Relaxed point defects in Sr3Ag2Ga9 (Immm)

Each is one defect in a periodic cell, named by the atoms that it adds and removes. Nearby atoms may have rearranged, and its site needn't be the most stable one. Unless it was free, the lattice is the bulk crystal's, which may come from another functional.

One interstitial H atom (Ag6Ga27HSr9), relaxed in r2SCAN with the lattice free:
43
Lattice="0 -9.7763 0.0176 6.6866 -4.8761 -6.7071 6.6866 4.8761 6.7071" pbc="T T T"
Sr 6.688 -4.972 -6.692
Ga 6.688 -9.658 -6.619
Ga 6.688 -11.981 -4.742
Ga 6.688 -7.597 -4.732
Sr 4.465 -9.777 -4.056
Sr 8.912 -9.777 -4.056
Sr 6.688 -4.915 -2.69
Ga 2.219 -11.1 -2.168
Ga 11.158 -11.1 -2.168
Ga 2.224 -8.449 -2.17
Ga 11.153 -8.449 -2.17
Ga 6.688 -11.098 -2.102
Ga 6.688 -8.461 -2.137
Ga 4.458 -7.084 -1.962
Ga 8.919 -7.084 -1.962
Ga 4.453 -2.702 -1.994
Ga 8.923 -2.702 -1.994
Ag 6.688 -3.123 -0.079
Sr 4.419 -9.771 -0.02
Sr 8.958 -9.771 -0.02
Ag 2.267 -6.797 0.029
Ag 11.11 -6.797 0.029
Ag 6.688 -6.736 -0.019
Ga 4.446 -4.899 -0.017
Ga 8.931 -4.899 -0.017
Ag 2.313 -3.006 -0.019
Ag 11.064 -3.006 -0.019
Ga 6.688 -1.278 1.839
Ga 4.47 -2.701 1.946
Ga 8.907 -2.701 1.946
Ga 4.449 -7.108 1.974
Ga 8.928 -7.108 1.974
Ga 2.232 1.285 2.147
Ga 6.688 1.337 2.088
Ga 11.144 1.285 2.147
Ga 2.238 -1.349 2.158
Ga 11.138 -1.349 2.158
Sr 6.688 -4.895 2.649
H 6.688 -1.237 3.739
Sr 4.517 -0.065 4.049
Sr 8.86 -0.065 4.049
Ga 6.688 2.159 4.718
Ga 6.688 -2.255 5.145
